Relaxed structures: Ama2 Sr2GeSe4(010) on P-4m2 AlInAs2(100) [zincblende (110)]

1 cell of Sr2GeSe4(010) on 3 of AlInAs2(100), with [001] along [011]; the film is strained by −1.2% and −3.2% in the plane and +2.1% along its normal. The learned potential PET-MAD placed the film on the substrate, for up to three pairs of terminations. DFT then relaxed up to 6 Å on each side of the interface, with the rest of the substrate held and the rest of the film rigid, and the same atoms of each slab alone.

The interface (18 Al, 36 As, 8 Ge, 18 In, 32 Se and 16 Sr atoms), relaxed in r2SCAN+rVV10:
128
Lattice="4.1398 5.8982 0 -8.2796 5.8982 0 0 0 60.48" pbc="T T F"
As -2.072 4.077 7.568
As 2.068 4.076 7.568
As -2.072 9.975 7.568
In -4.142 5.458 8.222
In -0.002 5.458 8.222
In -4.142 11.356 8.222
Al -2.068 2.947 9.749
Al -6.208 8.846 9.749
Al -2.068 8.846 9.749
As 0.001 1.599 9.814
As -4.139 7.498 9.814
As 0.001 7.498 9.814
As -2.066 4.267 11.871
As 2.074 4.267 11.871
In -4.136 5.884 11.91
In 0.004 5.884 11.91
As -2.066 10.165 11.871
In -4.136 11.782 11.91
As 0 1.601 13.955
Al -2.07 2.949 13.955
Al 2.07 2.949 13.955
As -4.14 7.499 13.955
As 0 7.499 13.955
Al -2.07 8.847 13.955
In 0 0 16.025
As -2.07 4.297 16.025
As 2.07 4.297 16.025
In -4.14 5.898 16.025
In 0 5.898 16.025
As -2.07 10.195 16.025
As 0 1.601 18.095
Al -2.07 2.949 18.095
Al 2.07 2.949 18.095
As -4.14 7.499 18.095
As 0 7.499 18.095
Al -2.07 8.847 18.095
In 0 0 20.165
As -2.07 4.297 20.165
As 2.07 4.297 20.165
In -4.14 5.898 20.165
In 0 5.898 20.165
As -2.07 10.195 20.165
As 0 1.601 22.234
Al -2.07 2.949 22.234
Al 2.07 2.949 22.234
As -4.14 7.499 22.234
As 0 7.499 22.234
Al -2.07 8.847 22.234
In 0 0 24.304
As -2.07 4.297 24.304
As 2.07 4.297 24.304
In -4.14 5.898 24.304
In 0 5.898 24.304
As -2.07 10.195 24.304
Al -2.077 2.911 26.287
As -0.015 7.508 26.317
As -0.007 1.561 26.434
As -4.119 7.488 26.42
Al -6.193 8.816 26.383
Al -2.077 8.897 26.424
As -2.136 4.407 28.23
In 0.082 5.734 28.224
As 2.132 4.18 28.512
As -2.064 10.289 28.531
In -0.036 0.037 28.619
In -4.168 6.058 28.644
Al -2.037 2.591 29.756
As -0.021 7.371 30.189
Al -2.025 8.726 30.448
Al -6.261 8.703 30.608
As -0.145 1.518 30.84
As -4.096 7.444 30.884
Se -5.006 3.702 32.678
Se 2.065 4.28 32.654
Sr 1.197 7.171 32.768
Sr -3.42 6.11 33.74
Se -6.382 6.702 34.299
Ge 1.079 2.982 34.398
Se -1.275 2.964 34.518
Ge -1.329 8.813 34.938
Se -0.601 6.572 35.071
Se -3.607 8.848 35.242
Sr 3.494 5.813 35.423
Se 1.572 3.927 36.516
Se -4.318 4.319 36.469
Sr -1.297 4.217 37.384
Sr -5.338 7.222 37.379
Se -0.118 1.371 38.127
Se -2.516 6.802 38.231
Sr -0.994 8.97 39.455
Se 0.721 5.956 39.725
Se -4.386 9.628 39.717
Ge 3.067 5.925 39.808
Se -2.314 3.73 40.441
Ge -3.143 5.925 40.351
Se -5.489 5.952 40.434
Sr 1.073 3.072 40.7
Se -0.443 0.902 41.929
Se -2.185 7.269 42.03
Sr 0.846 7.172 42.775
Sr -3.294 10.118 42.771
Se 1.952 4.32 43.515
Se -4.586 3.853 43.619
Sr -3.063 6.02 44.843
Se -1.349 3.007 45.114
Se -6.456 6.679 45.105
Ge 0.997 2.976 45.196
Ge -1.073 8.874 45.739
Se -0.244 6.679 45.829
Se -3.42 8.901 45.823
Sr 3.143 6.021 46.088
Se 1.627 3.851 47.317
Se -4.255 4.32 47.418
Sr -1.212 4.36 48.126
Sr -5.412 7.141 48.151
Se -0.181 1.387 48.936
Se -2.557 6.953 48.988
Sr -0.628 8.806 50.218
Se 0.631 5.938 50.265
Se -4.591 9.603 50.474
Ge 2.913 5.932 50.586
Se -5.363 5.969 51.205
Ge -2.974 6.129 51.182
Se -2.197 3.921 51.316
Sr 0.779 3.04 51.363
Se -0.775 0.823 52.79
Se -1.982 7.493 52.794
Sr -3.079 10.278 52.924

The strained slab of Ama2 Sr2GeSe4(010) alone (8 Ge, 32 Se and 16 Sr atoms), relaxed in r2SCAN+rVV10:
56
Lattice="4.1398 5.8982 0 -8.2796 5.8982 0 0 0 33.6" pbc="T T F"
Sr 1.072 7.354 6.634
Se -4.917 3.78 6.775
Se 2.138 4.557 6.759
Sr -3.334 5.983 8.19
Se -6.32 6.871 8.248
Se -1.218 3.033 8.382
Ge 1.178 3.184 8.396
Ge -1.214 8.876 8.98
Se -0.426 6.651 9.093
Sr 3.511 5.861 9.322
Se -3.502 8.877 9.286
Se 1.612 4.001 10.586
Se -4.298 4.338 10.629
Sr -1.25 4.199 11.428
Sr -5.334 7.299 11.442
Se -0.102 1.373 12.154
Se -2.5 6.803 12.258
Sr -0.977 8.971 13.482
Se -4.37 9.629 13.744
Ge 3.083 5.927 13.835
Se 0.737 5.957 13.752
Ge -3.127 5.926 14.378
Se -2.298 3.731 14.468
Se -5.473 5.953 14.461
Sr 1.09 3.073 14.726
Se -0.427 0.904 15.956
Se -2.169 7.271 16.056
Sr 0.862 7.173 16.802
Sr -3.278 10.12 16.798
Se 1.968 4.322 17.542
Se -4.57 3.854 17.646
Sr -3.047 6.022 18.87
Se -1.333 3.008 19.14
Se -6.44 6.68 19.132
Ge 1.014 2.978 19.223
Se -3.404 8.902 19.849
Ge -1.057 8.875 19.766
Se -0.228 6.68 19.856
Sr 3.16 6.023 20.114
Se 1.643 3.853 21.344
Se -4.239 4.322 21.444
Sr -1.196 4.361 22.153
Sr -5.396 7.142 22.177
Se -0.164 1.388 22.963
Se -2.541 6.955 23.015
Sr -0.612 8.808 24.244
Se 0.647 5.939 24.292
Se -4.575 9.605 24.501
Ge 2.929 5.933 24.613
Se -5.347 5.97 25.232
Ge -2.958 6.131 25.209
Se -2.181 3.922 25.343
Sr 0.795 3.042 25.39
Se -0.759 0.825 26.817
Se -1.966 7.495 26.821
Sr -3.062 10.279 26.951

The interface (18 Al, 36 As, 8 Ge, 18 In, 32 Se and 16 Sr atoms), relaxed in r2SCAN+rVV10:
128
Lattice="4.1398 5.8982 0 -8.2796 5.8982 0 0 0 60.48" pbc="T T F"
As -0.004 1.471 7.454
As -4.144 7.369 7.454
As -0.004 7.369 7.454
Al -2.074 2.555 8.197
Al -6.213 8.454 8.197
Al -2.074 8.454 8.197
In 0.002 0.035 9.686
In -4.138 5.933 9.686
In 0.002 5.933 9.686
As -2.07 4.321 9.865
As 2.07 4.321 9.865
As -2.069 10.219 9.865
As 0 1.577 11.851
Al -2.07 2.933 11.907
As -4.14 7.475 11.851
As 0 7.475 11.851
Al -6.21 8.831 11.907
Al -2.07 8.831 11.907
In 0 0 13.95
As -2.07 4.297 13.95
As 2.07 4.297 13.95
In -4.14 5.898 13.95
In 0 5.898 13.95
As -2.07 10.195 13.95
As 0 1.601 16.02
Al -2.07 2.949 16.02
Al 2.07 2.949 16.02
As -4.14 7.499 16.02
As 0 7.499 16.02
Al -2.07 8.847 16.02
In 0 0 18.089
As -2.07 4.297 18.089
As 2.07 4.297 18.089
In -4.14 5.898 18.089
In 0 5.898 18.089
As -2.07 10.195 18.089
As 0 1.601 20.159
Al -2.07 2.949 20.159
Al 2.07 2.949 20.159
As -4.14 7.499 20.159
As 0 7.499 20.159
Al -2.07 8.847 20.159
In 0 0 22.229
As -2.07 4.297 22.229
As 2.07 4.297 22.229
In -4.14 5.898 22.229
In 0 5.898 22.229
As -2.07 10.195 22.229
As 0 1.601 24.299
Al -2.07 2.949 24.299
Al 2.07 2.949 24.299
As -4.14 7.499 24.299
As 0 7.499 24.299
Al -2.07 8.847 24.299
As 2.046 4.321 26.286
In -4.136 11.756 26.294
As -2.053 4.3 26.392
In -4.127 5.886 26.387
In -0.013 5.963 26.446
As -2.066 10.159 26.405
Al -6.141 8.76 28.24
As -0.018 1.688 28.296
Al -2.073 3.063 28.55
As -4.11 7.396 28.528
As 0.004 7.579 28.559
Al -2.106 8.873 28.555
In -4.116 11.46 29.805
As 2.006 4.172 30.204
In -0.016 5.764 30.451
In -4.18 5.668 30.569
As -2.179 10.044 30.739
As -2.037 4.155 30.757
Sr -4.941 9.969 32.8
Se 1.371 6.503 32.852
Se -3.974 7.121 32.872
Sr -1.245 3.073 33.81
Se -4.205 3.599 34.382
Ge -5.007 5.782 34.542
Se -7.365 5.737 34.577
Se 1.59 3.446 35.148
Ge 0.896 5.701 35.09
Se -1.389 5.748 35.373
Sr -2.621 8.605 35.531
Se 2.029 7.102 36.617
Se -4.512 6.696 36.666
Sr -3.141 4.092 37.5
Sr -7.386 6.989 37.488
Se -2.06 10.044 38.242
Se -0.318 3.678 38.346
Sr 1.204 5.846 39.57
Se -2.188 6.505 39.832
Se -5.361 8.731 39.84
Ge -3.014 8.7 39.923
Se -3.292 2.829 40.549
Ge -0.945 2.801 40.466
Se -0.116 0.607 40.556
Sr -5.008 5.847 40.815
Se -2.385 9.575 42.044
Se 0.013 4.146 42.144
Sr -1.096 6.995 42.886
Sr -5.236 9.947 42.89
Se -4.13 7.095 43.63
Se 1.752 6.627 43.734
Sr -0.866 2.897 44.958
Se -4.258 3.555 45.22
Se -7.431 5.782 45.228
Ge -5.084 5.751 45.311
Se 1.954 3.556 45.944
Se -1.222 5.778 45.937
Ge 1.125 5.751 45.854
Sr -2.938 8.796 46.202
Se -4.455 6.626 47.432
Se 2.083 7.095 47.532
Sr -7.294 7.135 48.241
Sr -3.214 4.018 48.265
Se -0.359 3.83 49.103
Se -2.122 10.06 49.051
Sr 1.57 5.683 50.332
Se -5.451 8.713 50.38
Se -2.393 6.48 50.589
Ge -3.169 8.707 50.701
Se -3.165 2.845 51.32
Ge -0.776 3.006 51.297
Se 0.001 0.798 51.431
Sr -5.303 5.816 51.478
Se 0.216 4.37 52.909
Se -2.717 9.497 52.905
Sr -0.881 7.155 53.039
